Relaxed structures: P63mc BeO(10-10) on Pnma BaCu2Se2(100)

4 cells of BeO(10-10) on 1 of BaCu2Se2(100), with [0001] along [010]; the film is strained by +0.0% and −4.4% in the plane and +1.0% along its normal. The learned potential PET-MAD placed the film on the substrate, for up to three pairs of terminations. DFT then relaxed up to 6 Å on each side of the interface, with the rest of the substrate held and the rest of the film rigid, and the same atoms of each slab alone.

The interface (10 Ba, 56 Be, 20 Cu, 56 O and 20 Se atoms), relaxed in r2SCAN+rVV10:
162
Lattice="4.1754 0 0 0 10.7516 0 0 0 53.76" pbc="T T F"
Ba 3.128 3.75 7.104
Se 1.042 5.989 7.4
Cu 3.128 7.029 7.894
Cu 3.134 0.567 8.595
Se 1.043 1.842 8.65
Se 3.13 9.015 9.154
Cu 1.041 4.359 9.436
Cu 1.045 10.213 9.72
Se 3.13 4.92 10.506
Ba 1.041 7.297 11.176
Ba 3.131 1.909 11.545
Se 1.044 10.331 12.209
Cu 3.131 4.91 12.984
Cu 3.131 9.554 13.2
Se 1.044 3.554 13.517
Se 3.131 7.198 13.929
Cu 1.044 1.197 14.246
Cu 1.044 5.842 14.462
Se 3.131 0.42 15.237
Ba 1.044 8.845 16.019
Ba 3.131 3.469 16.182
Se 1.044 5.796 16.964
Cu 3.131 0.466 17.739
Cu 3.131 6.573 17.955
Se 1.044 1.822 18.272
Se 3.131 8.93 18.684
Cu 1.044 4.179 19.002
Cu 1.044 10.286 19.218
Se 3.131 4.955 19.992
Ba 1.044 7.282 20.774
Ba 3.131 1.906 20.938
Se 1.044 10.331 21.72
Cu 3.131 4.91 22.494
Cu 3.131 9.554 22.71
Se 1.044 3.554 23.028
Se 3.131 7.198 23.44
Cu 1.044 1.197 23.757
Cu 1.044 5.842 23.973
Se 3.132 0.412 24.717
Ba 1.045 8.895 25.38
Ba 3.135 3.342 25.95
Se 1.048 5.771 26.392
Cu 3.134 6.733 26.985
Cu 3.136 0.305 27.275
Se 1.049 1.479 27.809
Se 3.139 8.722 28.366
Cu 1.052 9.955 28.405
Ba 1.04 6.464 29.533
Cu 1.075 2.969 29.631
Se 3.171 4.152 29.648
O 1.291 10.523 31.833
O 1.289 2.482 31.852
Be 2.827 5.065 31.892
O 1.29 5.176 31.935
O 1.296 7.824 31.864
Be 2.806 2.509 31.968
Be 2.767 10.541 32.05
Be 2.771 7.84 32.149
Be 0.803 1.126 32.509
Be 0.805 9.201 32.531
O 3.368 1.134 32.575
Be 0.801 3.815 32.591
Be 0.811 6.48 32.648
O 3.376 6.484 32.6
O 3.372 9.193 32.616
O 3.373 3.794 32.693
O 1.278 1.121 34.178
Be 2.873 1.137 34.206
O 1.28 3.805 34.22
Be 2.873 3.804 34.234
O 1.281 6.504 34.225
Be 2.877 6.474 34.227
O 1.28 9.185 34.188
Be 2.874 9.195 34.241
Be 0.801 2.46 34.972
O 3.368 2.456 34.995
Be 0.801 5.141 34.987
O 3.37 5.154 34.997
Be 0.801 7.85 34.983
O 3.366 7.841 34.979
Be 0.804 10.537 34.964
O 3.367 10.536 34.978
O 1.279 2.464 36.549
O 1.279 5.152 36.549
O 1.279 7.839 36.549
O 1.279 10.527 36.549
Be 2.881 2.466 36.552
Be 2.881 5.154 36.552
Be 2.881 7.842 36.552
Be 2.881 10.53 36.552
Be 0.793 1.122 37.336
O 3.367 1.12 37.34
Be 0.793 3.81 37.336
O 3.367 3.808 37.34
Be 0.793 6.498 37.336
O 3.367 6.496 37.34
Be 0.793 9.186 37.336
O 3.367 9.184 37.34
O 1.279 1.12 38.9
Be 2.881 1.122 38.904
O 1.279 3.808 38.9
Be 2.881 3.81 38.904
O 1.279 6.495 38.9
Be 2.881 6.498 38.904
O 1.279 9.183 38.9
Be 2.881 9.186 38.904
Be 0.793 2.466 39.688
O 3.367 2.464 39.692
Be 0.793 5.154 39.688
O 3.367 5.152 39.692
Be 0.793 7.842 39.688
O 3.367 7.84 39.692
Be 0.793 10.53 39.688
O 3.367 10.528 39.692
O 1.279 2.464 41.251
Be 2.881 2.466 41.255
O 1.279 5.152 41.251
Be 2.881 5.154 41.255
O 1.279 7.839 41.251
Be 2.881 7.842 41.255
O 1.279 10.527 41.251
Be 2.881 10.53 41.255
Be 0.793 1.122 42.039
O 3.367 1.12 42.043
Be 0.793 3.81 42.039
O 3.367 3.808 42.043
Be 0.793 6.498 42.039
O 3.367 6.496 42.043
Be 0.793 9.186 42.039
O 3.367 9.184 42.043
O 1.283 1.121 43.598
Be 2.891 1.121 43.615
O 1.283 3.809 43.598
Be 2.891 3.809 43.615
O 1.283 6.497 43.598
Be 2.891 6.497 43.615
O 1.283 9.185 43.598
Be 2.891 9.185 43.615
Be 0.784 2.465 44.341
Be 0.784 5.153 44.341
Be 0.784 7.841 44.341
Be 0.784 10.529 44.341
O 3.369 2.465 44.386
O 3.369 5.153 44.386
O 3.369 7.841 44.386
O 3.369 10.528 44.386
O 1.284 2.465 45.955
Be 2.891 2.466 46.048
O 1.284 5.153 45.955
Be 2.891 5.154 46.048
O 1.284 7.841 45.955
Be 2.891 7.841 46.048
O 1.284 10.529 45.955
Be 2.891 10.529 46.048
Be 0.669 1.121 46.471
Be 0.669 3.809 46.471
Be 0.669 6.497 46.471
Be 0.669 9.185 46.471
O 3.377 1.121 46.722
O 3.377 3.809 46.722
O 3.377 6.497 46.722
O 3.377 9.185 46.722

The strained slab of P63mc BeO(10-10) alone (56 Be and 56 O atoms), relaxed in r2SCAN+rVV10:
112
Lattice="4.1754 0 0 0 10.7516 0 0 0 28" pbc="T T F"
O 1.294 2.431 6.562
O 1.293 5.119 6.562
O 1.293 7.807 6.562
O 1.293 10.495 6.562
Be 2.759 2.432 6.803
Be 2.759 5.119 6.803
Be 2.759 7.807 6.803
Be 2.759 10.495 6.803
Be 0.806 1.087 7.229
Be 0.806 3.775 7.229
Be 0.806 6.463 7.229
Be 0.806 9.151 7.229
O 3.371 1.087 7.325
O 3.371 3.775 7.325
O 3.371 6.463 7.325
O 3.371 9.151 7.325
O 1.285 1.087 8.903
Be 2.877 1.087 8.944
O 1.285 3.775 8.903
Be 2.877 3.775 8.944
O 1.285 6.463 8.903
Be 2.877 6.463 8.944
O 1.285 9.15 8.903
Be 2.877 9.151 8.944
Be 0.809 2.431 9.675
O 3.373 2.431 9.693
Be 0.809 5.119 9.675
O 3.373 5.119 9.693
Be 0.809 7.807 9.675
O 3.373 7.807 9.693
Be 0.809 10.495 9.675
O 3.373 10.495 9.693
O 1.284 2.43 11.253
Be 2.886 2.432 11.257
O 1.284 5.118 11.253
Be 2.886 5.12 11.257
O 1.284 7.806 11.253
Be 2.886 7.808 11.257
O 1.284 10.493 11.253
Be 2.886 10.496 11.257
Be 0.798 1.088 12.041
O 3.372 1.086 12.045
Be 0.798 3.776 12.041
O 3.372 3.774 12.045
Be 0.798 6.464 12.041
O 3.372 6.462 12.045
Be 0.798 9.152 12.041
O 3.372 9.15 12.045
O 1.284 1.086 13.604
Be 2.886 1.088 13.608
O 1.284 3.774 13.604
Be 2.886 3.776 13.608
O 1.284 6.462 13.604
Be 2.886 6.464 13.608
O 1.284 9.149 13.604
Be 2.886 9.152 13.608
Be 0.798 2.432 14.392
O 3.372 2.43 14.396
Be 0.798 5.12 14.392
O 3.372 5.118 14.396
Be 0.798 7.808 14.392
O 3.372 7.806 14.396
Be 0.798 10.496 14.392
O 3.372 10.494 14.396
O 1.284 2.43 15.956
Be 2.886 2.432 15.959
O 1.284 5.118 15.956
Be 2.886 5.12 15.959
O 1.284 7.806 15.956
Be 2.886 7.808 15.959
O 1.284 10.493 15.956
Be 2.886 10.496 15.959
Be 0.798 1.088 16.743
O 3.372 1.086 16.748
Be 0.798 3.776 16.743
O 3.372 3.774 16.748
Be 0.798 6.464 16.743
O 3.372 6.462 16.748
Be 0.798 9.152 16.743
O 3.372 9.15 16.748
O 1.288 1.087 18.302
Be 2.896 1.087 18.319
O 1.288 3.775 18.302
Be 2.896 3.775 18.319
O 1.288 6.463 18.302
Be 2.896 6.463 18.319
O 1.288 9.151 18.302
Be 2.896 9.151 18.319
Be 0.789 2.432 19.046
Be 0.789 5.119 19.046
Be 0.789 7.807 19.046
Be 0.789 10.495 19.046
O 3.375 2.431 19.091
O 3.375 5.119 19.091
O 3.375 7.807 19.091
O 3.375 10.495 19.091
O 1.289 2.431 20.659
O 1.289 5.119 20.659
O 1.289 7.807 20.659
O 1.289 10.495 20.659
Be 2.896 2.432 20.753
Be 2.896 5.12 20.753
Be 2.896 7.808 20.753
Be 2.896 10.495 20.753
Be 0.674 1.087 21.175
Be 0.674 3.775 21.175
Be 0.674 6.463 21.175
Be 0.674 9.151 21.175
O 3.382 1.088 21.427
O 3.382 3.775 21.427
O 3.382 6.463 21.427
O 3.382 9.151 21.427

The interface (10 Ba, 56 Be, 20 Cu, 56 O and 20 Se atoms), relaxed in r2SCAN+rVV10:
162
Lattice="4.1754 0 0 0 10.7516 0 0 0 53.76" pbc="T T F"
Se 3.13 4.969 7.098
Ba 1.041 7.089 7.931
Ba 3.131 2.05 8.209
Se 1.044 10.358 8.663
Cu 3.12 4.954 9.527
Cu 3.131 9.573 9.728
Se 1.044 3.571 10.23
Se 3.131 7.217 10.551
Cu 1.043 1.117 10.815
Cu 1.039 5.888 11.124
Se 3.13 0.394 11.829
Ba 1.044 8.845 12.639
Ba 3.131 3.469 12.803
Se 1.044 5.796 13.585
Cu 3.131 0.466 14.36
Cu 3.131 6.573 14.575
Se 1.044 1.822 14.893
Se 3.131 8.93 15.305
Cu 1.044 4.179 15.622
Cu 1.044 10.286 15.838
Se 3.131 4.955 16.613
Ba 1.044 7.282 17.395
Ba 3.131 1.906 17.558
Se 1.044 10.331 18.34
Cu 3.131 4.91 19.115
Cu 3.131 9.554 19.331
Se 1.044 3.554 19.648
Se 3.131 7.198 20.06
Cu 1.044 1.197 20.378
Cu 1.044 5.842 20.593
Se 3.131 0.42 21.368
Ba 1.044 8.845 22.15
Ba 3.131 3.469 22.314
Se 1.044 5.796 23.095
Cu 3.131 0.466 23.87
Cu 3.131 6.573 24.086
Se 1.044 1.822 24.403
Se 3.131 8.93 24.816
Cu 1.04 4.158 25.117
Cu 1.042 10.266 25.323
Se 3.128 4.944 26.04
Ba 1.045 7.219 26.881
Ba 3.126 1.879 27.007
Se 1.039 10.319 28.105
Cu 3.101 4.807 28.582
Cu 3.127 9.392 28.748
Se 1.017 3.489 28.874
Se 3.157 7.1 29.496
Cu 1.054 1.277 29.773
Cu 1.033 5.783 29.777
O 1.204 1.109 31.797
O 1.206 9.163 31.847
O 1.202 6.457 31.888
Be 2.734 6.513 31.904
O 1.215 3.803 31.952
Be 2.689 9.144 32.03
Be 2.698 1.108 32.067
Be 2.696 3.816 32.07
Be 0.713 7.821 32.537
Be 0.716 10.481 32.525
O 3.286 2.443 32.604
Be 0.717 2.472 32.566
Be 0.718 5.141 32.606
O 3.285 5.158 32.607
O 3.282 7.832 32.637
O 3.282 10.514 32.583
O 1.191 2.434 34.191
Be 2.785 2.453 34.231
O 1.19 5.144 34.219
Be 2.785 5.159 34.21
O 1.19 7.828 34.192
Be 2.785 7.82 34.212
O 1.19 10.52 34.166
Be 2.785 10.507 34.221
Be 0.713 1.1 34.968
O 3.278 1.103 34.973
Be 0.714 3.797 34.971
O 3.278 3.795 34.971
Be 0.712 6.491 34.973
O 3.279 6.487 34.984
Be 0.714 9.165 34.96
O 3.279 9.176 34.976
O 1.19 1.106 36.54
Be 2.792 1.108 36.543
O 1.19 3.794 36.54
Be 2.792 3.796 36.543
O 1.19 6.482 36.54
Be 2.792 6.484 36.543
O 1.19 9.169 36.54
Be 2.792 9.172 36.543
Be 0.705 2.452 37.327
O 3.279 2.45 37.332
Be 0.705 5.14 37.327
O 3.279 5.138 37.332
Be 0.705 7.828 37.327
O 3.279 7.826 37.332
Be 0.705 10.516 37.327
O 3.279 10.514 37.332
O 1.19 2.45 38.891
Be 2.792 2.452 38.895
O 1.19 5.138 38.891
Be 2.792 5.14 38.895
O 1.19 7.826 38.891
Be 2.792 7.828 38.895
O 1.19 10.514 38.891
Be 2.792 10.516 38.895
Be 0.705 1.108 39.679
O 3.279 1.106 39.683
Be 0.705 3.796 39.679
O 3.279 3.794 39.683
Be 0.705 6.484 39.679
O 3.279 6.482 39.683
Be 0.705 9.172 39.679
O 3.279 9.17 39.683
O 1.19 1.106 41.242
Be 2.792 1.108 41.246
O 1.19 3.794 41.242
Be 2.792 3.796 41.246
O 1.19 6.482 41.242
Be 2.792 6.484 41.246
O 1.19 9.169 41.242
Be 2.792 9.172 41.246
Be 0.705 2.452 42.03
O 3.279 2.45 42.034
Be 0.705 5.14 42.03
O 3.279 5.138 42.034
Be 0.705 7.828 42.03
O 3.279 7.826 42.034
Be 0.705 10.516 42.03
O 3.279 10.514 42.034
O 1.195 2.451 43.589
Be 2.802 2.451 43.606
O 1.195 5.139 43.589
Be 2.802 5.139 43.606
O 1.195 7.827 43.589
Be 2.802 7.827 43.606
O 1.195 10.515 43.589
Be 2.802 10.515 43.606
Be 0.696 1.108 44.332
Be 0.696 3.796 44.332
Be 0.696 6.483 44.332
Be 0.696 9.171 44.332
O 3.281 1.107 44.378
O 3.281 3.795 44.378
O 3.281 6.483 44.378
O 3.281 9.171 44.378
O 1.195 1.107 45.946
O 1.195 3.795 45.946
O 1.195 6.483 45.946
O 1.195 9.171 45.946
Be 2.803 1.108 46.039
Be 2.803 3.796 46.039
Be 2.803 6.484 46.039
Be 2.803 9.171 46.039
Be 0.581 2.451 46.462
Be 0.581 5.139 46.462
Be 0.581 7.827 46.462
Be 0.581 10.515 46.462
O 3.288 2.451 46.714
O 3.288 5.139 46.714
O 3.288 7.827 46.714
O 3.288 10.515 46.714

The interface (10 Ba, 56 Be, 20 Cu, 56 O and 20 Se atoms), relaxed in r2SCAN+rVV10:
162
Lattice="4.1754 0 0 0 10.7516 0 0 0 53.76" pbc="T T F"
Cu 3.131 0.571 7.154
Se 1.043 1.733 7.248
Cu 3.126 6.702 7.535
Se 3.131 8.948 7.716
Cu 1.044 3.889 8.216
Cu 1.043 10.225 8.305
Se 3.131 4.876 8.886
Ba 1.04 7.314 9.919
Ba 3.131 1.835 10.046
Se 1.044 10.33 10.827
Cu 3.128 4.884 11.565
Cu 3.131 9.554 11.771
Se 1.044 3.554 12.088
Se 3.131 7.198 12.5
Cu 1.044 1.197 12.817
Cu 1.044 5.842 13.033
Se 3.131 0.42 13.808
Ba 1.044 8.845 14.59
Ba 3.131 3.469 14.753
Se 1.044 5.796 15.535
Cu 3.131 0.466 16.31
Cu 3.131 6.573 16.526
Se 1.044 1.822 16.843
Se 3.131 8.93 17.255
Cu 1.044 4.179 17.573
Cu 1.044 10.286 17.789
Se 3.131 4.955 18.563
Ba 1.044 7.282 19.345
Ba 3.131 1.906 19.509
Se 1.044 10.331 20.291
Cu 3.131 4.91 21.065
Cu 3.131 9.554 21.281
Se 1.044 3.554 21.599
Se 3.131 7.198 22.011
Cu 1.044 1.197 22.328
Cu 1.044 5.842 22.544
Se 3.131 0.42 23.319
Ba 1.044 8.845 24.101
Ba 3.108 3.473 24.27
Se 0.927 5.801 25.113
Cu 3.585 0.432 25.752
Se 1.113 1.999 26.308
Cu 2.945 6.417 26.317
Se 3.003 8.882 26.619
Cu 1.822 0.087 27.402
Cu 0.712 5.331 27.487
Se 2.753 5.37 28.785
Ba 0.615 8.195 29.107
Ba 0.29 2.502 29.277
Se 2.567 0.028 29.673
O 0.634 3.937 31.726
O 0.638 6.665 31.714
Be 2.15 1.178 31.813
O 0.62 1.283 31.81
O 0.627 9.321 31.781
Be 2.148 9.409 31.869
Be 2.115 3.96 31.989
Be 2.123 6.641 31.956
Be 0.145 5.307 32.399
Be 0.147 2.599 32.51
O 2.709 2.602 32.477
O 2.714 5.303 32.523
Be 0.149 7.998 32.479
O 2.71 7.999 32.477
Be 0.138 10.677 32.482
O 2.711 10.672 32.622
O 0.617 2.618 34.106
Be 2.214 2.595 34.116
O 0.618 5.302 34.074
Be 2.212 5.302 34.137
O 0.618 7.983 34.094
Be 2.214 8.002 34.117
O 0.619 10.673 34.125
Be 2.21 10.677 34.148
Be 0.137 1.262 34.882
O 2.705 1.277 34.901
Be 0.14 3.962 34.873
O 2.705 3.956 34.879
Be 0.14 6.642 34.869
O 2.705 6.646 34.88
Be 0.138 9.334 34.88
O 2.706 9.322 34.9
O 0.613 1.267 36.45
O 0.613 3.955 36.45
O 0.613 6.643 36.45
O 0.613 9.331 36.45
Be 2.215 1.269 36.453
Be 2.215 3.957 36.453
Be 2.215 6.645 36.453
Be 2.215 9.333 36.453
Be 0.127 2.613 37.238
O 2.701 2.611 37.242
Be 0.127 5.301 37.238
O 2.701 5.299 37.242
Be 0.127 7.989 37.238
O 2.701 7.987 37.242
Be 0.127 10.677 37.238
O 2.701 10.675 37.242
O 0.613 2.611 38.801
Be 2.215 2.613 38.805
O 0.613 5.299 38.801
Be 2.215 5.301 38.805
O 0.613 7.987 38.801
Be 2.215 7.989 38.805
O 0.613 10.674 38.801
Be 2.215 10.677 38.805
Be 0.127 1.269 39.589
O 2.701 1.267 39.593
Be 0.127 3.957 39.589
O 2.701 3.955 39.593
Be 0.127 6.645 39.589
O 2.701 6.643 39.593
Be 0.127 9.333 39.589
O 2.701 9.331 39.593
O 0.613 1.267 41.153
Be 2.215 1.269 41.156
O 0.613 3.955 41.153
Be 2.215 3.957 41.156
O 0.613 6.643 41.153
Be 2.215 6.645 41.156
O 0.613 9.331 41.153
Be 2.215 9.333 41.156
Be 0.127 2.613 41.94
O 2.701 2.611 41.944
Be 0.127 5.301 41.94
O 2.701 5.299 41.944
Be 0.127 7.989 41.94
O 2.701 7.987 41.944
Be 0.127 10.677 41.94
O 2.701 10.675 41.944
O 0.618 2.612 43.499
Be 2.225 2.612 43.516
O 0.618 5.3 43.499
Be 2.225 5.3 43.516
O 0.618 7.988 43.499
Be 2.225 7.988 43.516
O 0.618 10.676 43.499
Be 2.225 10.676 43.516
Be 0.118 1.269 44.242
Be 0.118 3.957 44.242
Be 0.118 6.644 44.242
Be 0.118 9.332 44.242
O 2.704 1.268 44.288
O 2.704 3.956 44.288
O 2.704 6.644 44.288
O 2.704 9.332 44.288
O 0.618 1.268 45.856
Be 2.225 1.269 45.949
O 0.618 3.956 45.856
Be 2.225 3.957 45.949
O 0.618 6.644 45.856
Be 2.225 6.644 45.949
O 0.618 9.332 45.856
Be 2.225 9.332 45.949
Be 0.003 2.612 46.372
Be 0.003 5.3 46.372
Be 0.003 7.988 46.372
Be 0.003 10.676 46.372
O 2.711 2.612 46.624
O 2.711 5.3 46.624
O 2.711 7.988 46.624
O 2.711 10.676 46.624
